Relaxed surfaces of TiHfAl (P63/mmc)

Miller indices refer to the conventional cell with roughly a = 4.7 Å, c = 5.6 Å. A slab's termination, or an adsorbate's site, needn't be the most stable one. Unless it was free, the lattice is the bulk crystal's, which may come from another functional.

A (10-12) slab (10 Al, 10 Hf and 10 Ti atoms), relaxed in PBEsol:
30
Lattice="4.688 0 0 0 9.8756 0 0 0 25.0134" pbc="T T F"
Al 2.344 1.358 7.428
Hf 0 6.581 7.488
Ti 0 3.191 8.023
Al 2.344 5.123 8.142
Ti 2.344 8.189 8.146
Hf 0 0.147 8.223
Hf 2.344 2.912 9.783
Al 0 7.879 9.897
Ti 0 4.841 10.009
Ti 2.344 9.694 10.257
Al 0 1.746 10.529
Hf 2.344 6.692 10.606
Al 2.344 4.467 12.107
Hf 0 9.463 12.191
Ti 2.344 1.461 12.507
Ti 0 6.398 12.507
Hf 0 3.333 12.823
Al 2.344 8.33 12.906
Hf 2.344 6.105 14.408
Al 0 1.175 14.485
Ti 2.344 3.103 14.757
Ti 0 7.956 15.004
Al 0 4.918 15.117
Hf 2.344 0.009 15.23
Hf 0 2.774 16.79
Ti 2.344 4.608 16.867
Al 2.344 7.674 16.871
Ti 0 9.606 16.991
Hf 0 6.215 17.525
Al 2.344 1.563 17.586

A (10-10) slab (16 Al, 16 Hf and 16 Ti atoms), relaxed in PBEsol:
48
Lattice="5.6208 0 0 0 9.3761 0 0 0 31.2399" pbc="T T F"
Ti 0.089 0 7.919
Ti 2.722 0 7.919
Al 4.216 2.234 8.689
Al 4.216 7.142 8.689
Hf 1.405 2.368 8.871
Hf 1.405 7.008 8.871
Hf 4.216 4.688 9.969
Al 1.405 0 10.325
Hf 4.216 0 10.316
Al 1.405 4.688 10.263
Ti 0.023 2.364 11.503
Ti 2.788 2.364 11.503
Ti 0.023 7.012 11.503
Ti 2.788 7.012 11.503
Al 4.216 4.688 12.709
Hf 1.405 4.688 12.922
Hf 1.405 0 13.009
Al 4.216 0 13.017
Hf 4.216 2.424 14.248
Hf 4.216 6.953 14.248
Al 1.405 2.375 14.283
Al 1.405 7.001 14.283
Ti 2.922 0 15.621
Ti 5.509 0 15.621
Ti 0.112 4.688 15.619
Ti 2.699 4.688 15.619
Hf 1.405 2.264 16.992
Al 4.216 2.313 16.957
Hf 1.405 7.112 16.992
Al 4.216 7.063 16.957
Al 1.405 4.688 18.223
Hf 4.216 4.688 18.231
Hf 4.216 0 18.317
Al 1.405 0 18.531
Ti 2.833 2.324 19.737
Ti 5.598 2.324 19.737
Ti 2.833 7.052 19.737
Ti 5.598 7.052 19.737
Hf 1.405 4.688 20.924
Al 4.216 4.688 20.915
Al 4.216 0 20.977
Hf 1.405 0 21.271
Hf 4.216 2.32 22.369
Hf 4.216 7.056 22.369
Al 1.405 2.454 22.551
Al 1.405 6.923 22.551
Ti 2.899 4.688 23.321
Ti 5.532 4.688 23.321

A (10-11) slab (10 Al, 10 Hf and 10 Ti atoms), relaxed in PBEsol with the first 12 atoms held:
30
Lattice="4.688 0 0 2.344 6.9337 0 0 0 30.3589" pbc="T T F"
Al 2.344 1.734 12.437
Ti 2.344 6.736 12.711
Al 4.688 4.804 12.985
Hf 2.344 4.012 14.082
Ti 4.688 2.08 14.357
Hf 2.344 0.149 14.631
Al 2.344 6.29 15.728
Ti 4.688 4.358 16.002
Al 2.344 2.427 16.277
Hf 4.688 1.634 17.374
Ti 4.688 6.637 17.648
Hf 2.344 4.705 17.922
Hf 4.688 1.947 7.503
Hf 2.344 4.903 7.946
Ti 4.688 6.9 8.012
Al 4.688 4.136 9.178
Ti 2.344 2.232 9.318
Al 4.688 0.264 9.636
Hf 4.688 6.407 10.825
Ti 2.344 4.478 11.025
Hf 4.688 2.509 11.34
Al 4.688 3.954 19.031
Ti 2.344 1.994 19.221
Al 4.688 0.005 19.547
Hf 4.688 6.249 20.735
Hf 4.688 2.255 21.135
Ti 2.344 4.265 21.127
Al 2.344 1.684 22.419
Ti 2.344 6.613 22.418
Al 4.688 4.524 22.758

A (21-30) slab (28 Al, 28 Hf and 28 Ti atoms), relaxed in PBEsol with the first 32 atoms held:
84
Lattice="5.6208 0 0 0 24.8068 0 0 0 25.7417" pbc="T T F"
Hf 1.405 6.202 11.081
Al 4.216 6.202 11.081
Hf 1.405 18.605 11.081
Al 4.216 18.605 11.081
Al 1.405 3.544 11.592
Hf 4.216 3.544 11.592
Al 1.405 15.947 11.592
Hf 4.216 15.947 11.592
Ti 0 0.886 12.104
Ti 2.81 0.886 12.104
Ti 0 13.289 12.104
Ti 2.81 13.289 12.104
Hf 1.405 10.631 12.615
Al 4.216 10.631 12.615
Hf 1.405 23.035 12.615
Al 4.216 23.035 12.615
Al 1.405 7.974 13.127
Hf 4.216 7.974 13.127
Al 1.405 20.377 13.127
Hf 4.216 20.377 13.127
Ti 0 5.316 13.638
Ti 2.81 5.316 13.638
Ti 0 17.719 13.638
Ti 2.81 17.719 13.638
Hf 1.405 2.658 14.15
Al 4.216 2.658 14.15
Hf 1.405 15.061 14.15
Al 4.216 15.061 14.15
Al 1.405 0 14.661
Hf 4.216 0 14.661
Al 1.405 12.403 14.661
Hf 4.216 12.403 14.661
Ti 0.118 24.648 7.826
Ti 2.692 24.648 7.826
Al 4.216 22.251 7.973
Al 4.216 9.678 8.131
Hf 1.405 22.001 8.113
Al 1.405 6.737 8.342
Hf 1.405 9.493 8.285
Al 1.405 19.219 8.403
Hf 4.216 7.014 8.511
Hf 4.216 19.537 8.52
Al 4.216 1.938 9.201
Ti 2.817 4.443 9.22
Ti 5.614 4.443 9.22
Ti 2.813 16.863 9.24
Ti 5.618 16.863 9.24
Al 4.216 14.337 9.393
Hf 1.405 14.173 9.542
Hf 1.405 1.763 9.57
Hf 4.216 11.625 10.043
Al 1.405 11.524 10.086
Al 1.405 23.894 10.103
Hf 4.216 24.064 10.083
Ti 2.863 21.251 10.53
Ti 5.568 21.251 10.53
Ti 2.921 8.837 10.568
Ti 5.51 8.837 10.568
Ti 0.111 9.768 15.174
Ti 2.7 9.768 15.174
Ti 0.053 22.161 15.211
Ti 2.758 22.161 15.211
Al 4.216 19.518 15.639
Hf 1.405 6.981 15.698
Al 4.216 7.081 15.656
Hf 1.405 19.348 15.659
Hf 4.216 4.432 16.2
Hf 4.216 16.842 16.172
Al 1.405 4.268 16.349
Ti 0.003 1.742 16.502
Ti 2.807 1.742 16.502
Ti 0.007 14.162 16.521
Ti 2.804 14.162 16.521
Al 1.405 16.667 16.541
Hf 1.405 11.591 17.23
Hf 1.405 23.875 17.222
Al 4.216 24.193 17.339
Al 4.216 11.868 17.4
Hf 4.216 9.112 17.456
Al 1.405 8.927 17.61
Hf 4.216 21.41 17.629
Al 1.405 21.161 17.769
Ti 2.928 18.764 17.916
Ti 5.503 18.764 17.916

A (11-24) slab (18 Al, 18 Hf and 18 Ti atoms), relaxed in PBEsol:
54
Lattice="8.1199 0 0 0 10.9318 0 0 0 24.6418" pbc="T T F"
Al 6.987 4.175 7.496
Hf 1.613 4.58 7.505
Al 1.133 9.64 7.496
Hf 6.507 10.046 7.505
Ti 0.047 1.425 7.717
Ti 8.073 6.891 7.717
Hf 5.465 2.121 8.591
Al 2.669 2.223 8.639
Hf 2.655 7.587 8.591
Al 5.451 7.689 8.639
Ti 4.15 4.899 8.837
Ti 3.97 10.365 8.837
Hf 1.348 0.193 9.913
Ti 0.036 2.868 9.897
Hf 6.772 5.659 9.913
Ti 8.083 8.333 9.897
Al 6.751 0.167 9.978
Al 1.369 5.633 9.978
Ti 4.049 0.869 10.985
Al 5.438 3.603 11.038
Ti 4.071 6.335 10.985
Al 2.682 9.069 11.038
Hf 2.732 3.609 11.177
Hf 5.388 9.075 11.177
Al 1.3 1.602 12.321
Hf 6.71 1.602 12.321
Ti 0 4.335 12.321
Hf 1.41 7.068 12.321
Al 6.82 7.068 12.321
Ti 0 9.801 12.321
Hf 5.388 5.061 13.465
Hf 2.732 10.527 13.465
Al 2.682 5.067 13.604
Al 5.438 10.533 13.604
Ti 4.049 2.335 13.657
Ti 4.071 7.801 13.657
Ti 0.036 0.337 14.745
Hf 1.348 3.011 14.729
Al 6.751 3.037 14.664
Ti 8.083 5.803 14.745
Al 1.369 8.503 14.664
Hf 6.772 8.477 14.729
Ti 3.97 3.771 15.805
Ti 4.15 9.237 15.805
Al 2.669 0.982 16.003
Al 5.451 6.447 16.003
Hf 5.465 1.084 16.051
Hf 2.655 6.55 16.051
Ti 0.047 1.779 16.925
Ti 8.073 7.245 16.925
Hf 6.507 4.09 17.136
Al 1.133 4.496 17.146
Hf 1.613 9.556 17.136
Al 6.987 9.962 17.146

A (10-13) slab (28 Al, 28 Hf and 28 Ti atoms), relaxed in PBEsol:
84
Lattice="9.3761 0 0 2.344 13.4143 0 0 0 26.9084" pbc="T T F"
Hf 9.384 3.454 7.73
Ti 9.375 0.382 7.779
Hf 4.688 3.458 7.826
Al 2.29 1.99 8.206
Al 7.094 1.996 8.196
Al 2.346 7.968 8.405
Al 7.03 7.969 8.41
Ti 7.03 4.891 8.635
Ti 2.349 4.89 8.658
Hf 4.69 6.607 8.978
Hf 9.373 6.643 9.009
Ti 4.707 9.627 9.267
Ti 9.361 9.618 9.264
Hf 4.754 12.927 9.357
Hf 9.308 12.94 9.37
Al 2.343 11.539 9.61
Al 7.03 11.395 9.716
Ti 9.384 1.204 10.079
Ti 4.688 1.303 10.127
Al 9.386 4.275 10.343
Al 4.673 4.29 10.386
Hf 7.025 3.042 10.832
Hf 2.347 3.002 10.862
Ti 2.339 6.017 10.994
Ti 7.033 6.023 10.972
Hf 7.019 9.037 11.035
Hf 2.365 9.12 10.972
Al 4.662 7.769 11.546
Al 9.408 7.852 11.522
Ti 9.391 10.904 11.485
Ti 4.67 10.96 11.565
Al 7.03 0.607 11.943
Al 2.348 0.53 11.954
Hf 7.068 12.682 12.343
Hf 2.309 12.675 12.369
Ti 4.684 2.314 12.594
Ti 9.379 2.352 12.683
Hf 9.366 5.482 12.835
Hf 4.695 5.385 12.897
Al 2.302 4.204 13.386
Al 7.071 4.183 13.376
Ti 2.344 7.219 13.454
Ti 7.032 7.219 13.454
Al 2.386 10.234 13.523
Al 6.993 10.256 13.532
Hf 9.369 9.053 14.011
Hf 4.698 8.956 14.073
Ti 4.685 12.087 14.226
Ti 9.381 12.124 14.314
Hf 2.379 1.764 14.539
Hf 6.996 1.757 14.565
Al 4.69 0.417 14.966
Al 9.372 0.494 14.955
Ti 9.394 3.479 15.343
Ti 4.673 3.534 15.423
Al 4.657 6.587 15.386
Al 9.403 6.669 15.362
Hf 2.324 5.319 15.936
Hf 7.045 5.401 15.873
Ti 2.349 8.421 15.914
Ti 7.031 8.415 15.937
Hf 2.342 11.437 16.047
Hf 7.04 11.397 16.076
Al 9.391 10.148 16.522
Al 4.678 10.163 16.565
Ti 9.376 13.135 16.782
Ti 4.681 13.234 16.829
Al 7.034 3.043 17.192
Al 2.345 2.899 17.298
Hf 4.756 1.498 17.539
Hf 9.31 1.512 17.551
Ti 4.704 4.82 17.644
Ti 9.357 4.811 17.641
Hf 4.691 7.796 17.9
Hf 9.374 7.831 17.93
Ti 2.339 9.548 18.251
Ti 7.035 9.547 18.273
Al 2.342 6.47 18.503
Al 7.034 6.469 18.498
Al 2.398 12.448 18.703
Al 6.97 12.442 18.712
Ti 2.345 0.642 19.129
Hf 9.376 10.98 19.082
Hf 4.68 10.984 19.179
